Relaxed surfaces of GaHf3N2 (P63/mmc)

Miller indices refer to the conventional cell with roughly a = 3.2 Å, c = 19.3 Å. A slab's termination, or an adsorbate's site, needn't be the most stable one. Unless it was free, the lattice is the bulk crystal's, which may come from another functional.

A (0001) slab with CO added as an adsorbate (1 C, 6 Ga, 18 Hf, 12 N and 1 O atoms), relaxed in RPBE with the first 27 atoms held:
38
Lattice="0 5.5728 0 -4.8262 2.7864 0 0 0 32.3067" pbc="T T F"
Ga 0 0 6.228
Ga -1.609 2.786 6.228
Ga -3.217 5.573 6.228
Hf -1.609 0.929 8.462
Hf -3.217 3.715 8.462
Hf 0 3.715 8.462
N -3.217 1.858 9.831
N 0 1.858 9.831
N -1.609 4.644 9.831
Hf 0 0 11.136
Hf -1.609 2.786 11.136
Hf -3.217 5.573 11.136
N -1.609 0.929 12.441
N -3.217 3.715 12.441
N 0 3.715 12.441
Hf -3.217 1.858 13.785
Hf 0 1.858 13.785
Hf -1.609 4.644 13.785
Ga 0 0 16.022
Ga -1.609 2.786 16.022
Ga -3.217 5.573 16.022
Hf -3.217 1.858 18.258
Hf 0 1.858 18.258
Hf -1.609 4.644 18.258
N -1.609 0.929 19.603
N -3.217 3.715 19.603
N 0 3.715 19.603
Hf -4.816 2.792 20.867
Hf -1.61 2.786 20.879
Hf -3.219 5.571 20.879
N -0.005 1.829 22.204
N -1.572 4.665 22.223
N -3.245 7.44 22.204
Hf -3.283 3.677 23.646
Hf -0.012 3.735 23.596
Hf -1.598 6.481 23.596
C -4.738 2.837 24.845
O -1.072 4.954 25.176

A (10-10) slab (6 Ga, 18 Hf and 12 N atoms), relaxed in RPBE:
36
Lattice="3.2175 0 0 0 19.5434 0 0 0 26.1456" pbc="T T F"
Ga 0 4.886 7.806
Hf 1.609 2.614 8.629
Hf 1.609 7.157 8.629
N 0 1.285 9.317
N 0 8.486 9.317
Hf 1.609 0.147 10.407
Ga 1.609 4.886 10.369
Hf 1.609 9.624 10.407
N 0 11.1 11.118
N 0 18.215 11.118
Hf 0 2.716 11.292
Hf 0 7.056 11.292
Hf 1.609 12.284 12.08
Hf 1.609 17.031 12.08
N 1.609 1.353 12.224
N 1.609 8.419 12.224
Ga 0 14.658 12.826
Hf 0 0 13.073
Hf 0 9.772 13.073
Ga 0 4.886 13.32
N 1.609 11.125 13.922
N 1.609 18.19 13.922
Hf 1.609 2.512 14.066
Hf 1.609 7.26 14.066
Hf 0 12.487 14.853
Hf 0 16.828 14.853
N 0 1.329 15.028
N 0 8.443 15.028
Hf 1.609 9.919 15.738
Hf 1.609 19.396 15.738
Ga 1.609 14.658 15.776
N 0 11.057 16.829
N 0 18.258 16.829
Hf 1.609 12.386 17.517
Hf 1.609 16.929 17.517
Ga 0 14.658 18.34

A (10-10) slab with H added as an adsorbate (12 Ga, 1 H, 36 Hf and 24 N atoms), relaxed in RPBE with the first 56 atoms held:
73
Lattice="6.4349 0 0 0 19.5434 0 0 0 26.1456" pbc="T T F"
Ga 0 4.886 6.556
Ga 3.217 4.886 6.556
Hf 1.609 2.614 7.379
Hf 4.826 2.614 7.379
Hf 1.609 7.157 7.379
Hf 4.826 7.157 7.379
N 0 1.285 8.067
N 3.217 1.285 8.067
N 0 8.486 8.067
N 3.217 8.486 8.067
Ga 1.609 4.886 9.119
Ga 4.826 4.886 9.119
Hf 1.609 0.147 9.157
Hf 4.826 0.147 9.157
Hf 1.609 9.624 9.157
Hf 4.826 9.624 9.157
N 0 11.1 9.868
N 3.217 11.1 9.868
N 0 18.215 9.868
N 3.217 18.215 9.868
Hf 0 2.716 10.042
Hf 3.217 2.716 10.042
Hf 0 7.056 10.042
Hf 3.217 7.056 10.042
Hf 1.609 12.284 10.83
Hf 4.826 12.284 10.83
Hf 1.609 17.031 10.83
Hf 4.826 17.031 10.83
N 1.609 1.353 10.974
N 4.826 1.353 10.974
N 1.609 8.419 10.974
N 4.826 8.419 10.974
Ga 0 14.658 11.576
Ga 3.217 14.658 11.576
Hf 0 0 11.823
Hf 3.217 0 11.823
Hf 0 9.772 11.823
Hf 3.217 9.772 11.823
Ga 0 4.886 12.07
Ga 3.217 4.886 12.07
N 1.609 11.125 12.672
N 4.826 11.125 12.672
N 1.609 18.19 12.672
N 4.826 18.19 12.672
Hf 1.609 2.512 12.816
Hf 4.826 2.512 12.816
Hf 1.609 7.26 12.816
Hf 4.826 7.26 12.816
Hf 0 12.487 13.603
Hf 3.217 12.487 13.603
Hf 0 16.828 13.603
Hf 3.217 16.828 13.603
N 0 1.329 13.778
N 3.217 1.329 13.778
N 0 8.443 13.778
N 3.217 8.443 13.778
Hf 1.611 9.916 14.471
Hf 4.824 9.916 14.471
Ga 1.636 14.642 14.51
Ga 4.798 14.642 14.511
Hf 1.608 19.409 14.478
Hf 4.827 19.409 14.478
N 0 11.038 15.488
N 3.218 11.082 15.568
N 0 18.278 15.577
N 3.217 18.283 15.563
Hf 1.567 12.332 16.342
Hf 4.867 12.332 16.343
Hf 1.622 16.962 16.253
Hf 4.813 16.962 16.253
Ga 0 14.77 16.821
Ga 3.218 14.642 17.104
H -0.001 12.301 17.696

A (10-10) slab with H added as an adsorbate (12 Ga, 1 H, 36 Hf and 24 N atoms), relaxed in RPBE with the first 56 atoms held:
73
Lattice="6.4349 0 0 0 19.5434 0 0 0 26.1456" pbc="T T F"
Ga 0 4.886 6.556
Ga 3.217 4.886 6.556
Hf 1.609 2.614 7.379
Hf 4.826 2.614 7.379
Hf 1.609 7.157 7.379
Hf 4.826 7.157 7.379
N 0 1.285 8.067
N 3.217 1.285 8.067
N 0 8.486 8.067
N 3.217 8.486 8.067
Ga 1.609 4.886 9.119
Ga 4.826 4.886 9.119
Hf 1.609 0.147 9.157
Hf 4.826 0.147 9.157
Hf 1.609 9.624 9.157
Hf 4.826 9.624 9.157
N 0 11.1 9.868
N 3.217 11.1 9.868
N 0 18.215 9.868
N 3.217 18.215 9.868
Hf 0 2.716 10.042
Hf 3.217 2.716 10.042
Hf 0 7.056 10.042
Hf 3.217 7.056 10.042
Hf 1.609 12.284 10.83
Hf 4.826 12.284 10.83
Hf 1.609 17.031 10.83
Hf 4.826 17.031 10.83
N 1.609 1.353 10.974
N 4.826 1.353 10.974
N 1.609 8.419 10.974
N 4.826 8.419 10.974
Ga 0 14.658 11.576
Ga 3.217 14.658 11.576
Hf 0 0 11.823
Hf 3.217 0 11.823
Hf 0 9.772 11.823
Hf 3.217 9.772 11.823
Ga 0 4.886 12.07
Ga 3.217 4.886 12.07
N 1.609 11.125 12.672
N 4.826 11.125 12.672
N 1.609 18.19 12.672
N 4.826 18.19 12.672
Hf 1.609 2.512 12.816
Hf 4.826 2.512 12.816
Hf 1.609 7.26 12.816
Hf 4.826 7.26 12.816
Hf 0 12.487 13.603
Hf 3.217 12.487 13.603
Hf 0 16.828 13.603
Hf 3.217 16.828 13.603
N 0 1.329 13.778
N 3.217 1.329 13.778
N 0 8.443 13.778
N 3.217 8.443 13.778
Hf 1.609 9.914 14.483
Hf 4.826 9.913 14.484
Ga 4.827 14.656 14.499
Hf 1.609 19.404 14.475
Hf 4.826 19.398 14.476
Ga 1.609 14.709 14.553
N 0.002 18.234 15.542
N 3.215 18.235 15.54
N 3.221 11.055 15.573
N 6.431 11.055 15.573
Hf 4.825 16.915 16.244
Hf 1.609 12.365 16.256
Hf 4.826 12.381 16.258
Hf 1.609 17.09 16.499
Ga 0.009 14.663 17.01
Ga 3.208 14.662 17.009
H 1.627 18.052 18.135

A (10-10) slab with OH added as an adsorbate (12 Ga, 1 H, 36 Hf, 24 N and 1 O atoms), relaxed in RPBE with the first 56 atoms held:
74
Lattice="6.4349 0 0 0 19.5434 0 0 0 26.1456" pbc="T T F"
Ga 0 4.886 6.556
Ga 3.217 4.886 6.556
Hf 1.609 2.614 7.379
Hf 4.826 2.614 7.379
Hf 1.609 7.157 7.379
Hf 4.826 7.157 7.379
N 0 1.285 8.067
N 3.217 1.285 8.067
N 0 8.486 8.067
N 3.217 8.486 8.067
Ga 1.609 4.886 9.119
Ga 4.826 4.886 9.119
Hf 1.609 0.147 9.157
Hf 4.826 0.147 9.157
Hf 1.609 9.624 9.157
Hf 4.826 9.624 9.157
N 0 11.1 9.868
N 3.217 11.1 9.868
N 0 18.215 9.868
N 3.217 18.215 9.868
Hf 0 2.716 10.042
Hf 3.217 2.716 10.042
Hf 0 7.056 10.042
Hf 3.217 7.056 10.042
Hf 1.609 12.284 10.83
Hf 4.826 12.284 10.83
Hf 1.609 17.031 10.83
Hf 4.826 17.031 10.83
N 1.609 1.353 10.974
N 4.826 1.353 10.974
N 1.609 8.419 10.974
N 4.826 8.419 10.974
Ga 0 14.658 11.576
Ga 3.217 14.658 11.576
Hf 0 0 11.823
Hf 3.217 0 11.823
Hf 0 9.772 11.823
Hf 3.217 9.772 11.823
Ga 0 4.886 12.07
Ga 3.217 4.886 12.07
N 1.609 11.125 12.672
N 4.826 11.125 12.672
N 1.609 18.19 12.672
N 4.826 18.19 12.672
Hf 1.609 2.512 12.816
Hf 4.826 2.512 12.816
Hf 1.609 7.26 12.816
Hf 4.826 7.26 12.816
Hf 0 12.487 13.603
Hf 3.217 12.487 13.603
Hf 0 16.828 13.603
Hf 3.217 16.828 13.603
N 0 1.329 13.778
N 3.217 1.329 13.778
N 0 8.443 13.778
N 3.217 8.443 13.778
Hf 1.613 9.915 14.465
Hf 4.822 9.916 14.465
Ga 1.659 14.63 14.514
Ga 4.776 14.63 14.514
Hf 1.608 19.41 14.477
Hf 4.827 19.409 14.478
N 0 11.056 15.444
N 3.217 11.091 15.569
N 0 18.277 15.576
N 3.218 18.281 15.559
Hf 1.623 16.964 16.252
Hf 4.812 16.963 16.252
Hf 1.562 12.298 16.402
Hf 4.873 12.298 16.403
Ga 0.001 14.767 16.77
Ga 3.216 14.63 17.096
O 6.434 11.835 17.94
H 0 12.369 18.751

A (10-10) slab with OH added as an adsorbate (12 Ga, 1 H, 36 Hf, 24 N and 1 O atoms), relaxed in RPBE with the first 56 atoms held:
74
Lattice="6.4349 0 0 0 19.5434 0 0 0 26.1456" pbc="T T F"
Ga 0 4.886 6.556
Ga 3.217 4.886 6.556
Hf 1.609 2.614 7.379
Hf 4.826 2.614 7.379
Hf 1.609 7.157 7.379
Hf 4.826 7.157 7.379
N 0 1.285 8.067
N 3.217 1.285 8.067
N 0 8.486 8.067
N 3.217 8.486 8.067
Ga 1.609 4.886 9.119
Ga 4.826 4.886 9.119
Hf 1.609 0.147 9.157
Hf 4.826 0.147 9.157
Hf 1.609 9.624 9.157
Hf 4.826 9.624 9.157
N 0 11.1 9.868
N 3.217 11.1 9.868
N 0 18.215 9.868
N 3.217 18.215 9.868
Hf 0 2.716 10.042
Hf 3.217 2.716 10.042
Hf 0 7.056 10.042
Hf 3.217 7.056 10.042
Hf 1.609 12.284 10.83
Hf 4.826 12.284 10.83
Hf 1.609 17.031 10.83
Hf 4.826 17.031 10.83
N 1.609 1.353 10.974
N 4.826 1.353 10.974
N 1.609 8.419 10.974
N 4.826 8.419 10.974
Ga 0 14.658 11.576
Ga 3.217 14.658 11.576
Hf 0 0 11.823
Hf 3.217 0 11.823
Hf 0 9.772 11.823
Hf 3.217 9.772 11.823
Ga 0 4.886 12.07
Ga 3.217 4.886 12.07
N 1.609 11.125 12.672
N 4.826 11.125 12.672
N 1.609 18.19 12.672
N 4.826 18.19 12.672
Hf 1.609 2.512 12.816
Hf 4.826 2.512 12.816
Hf 1.609 7.26 12.816
Hf 4.826 7.26 12.816
Hf 0 12.487 13.603
Hf 3.217 12.487 13.603
Hf 0 16.828 13.603
Hf 3.217 16.828 13.603
N 0 1.329 13.778
N 3.217 1.329 13.778
N 0 8.443 13.778
N 3.217 8.443 13.778
Hf 1.609 9.924 14.476
Hf 4.826 9.919 14.476
Ga 4.826 14.665 14.481
Hf 1.609 19.403 14.481
Hf 4.826 19.4 14.483
Ga 1.608 14.6 14.563
N 0.008 11.093 15.535
N 3.209 11.092 15.536
N 3.224 18.264 15.574
N 6.428 18.264 15.574
Hf 4.826 12.418 16.211
Hf 4.826 16.93 16.258
Hf 1.609 16.962 16.258
Hf 1.608 12.208 16.612
Ga 0.013 14.668 16.995
Ga 3.203 14.668 16.995
O 1.598 11.415 18.408
H 1.592 11.63 19.347
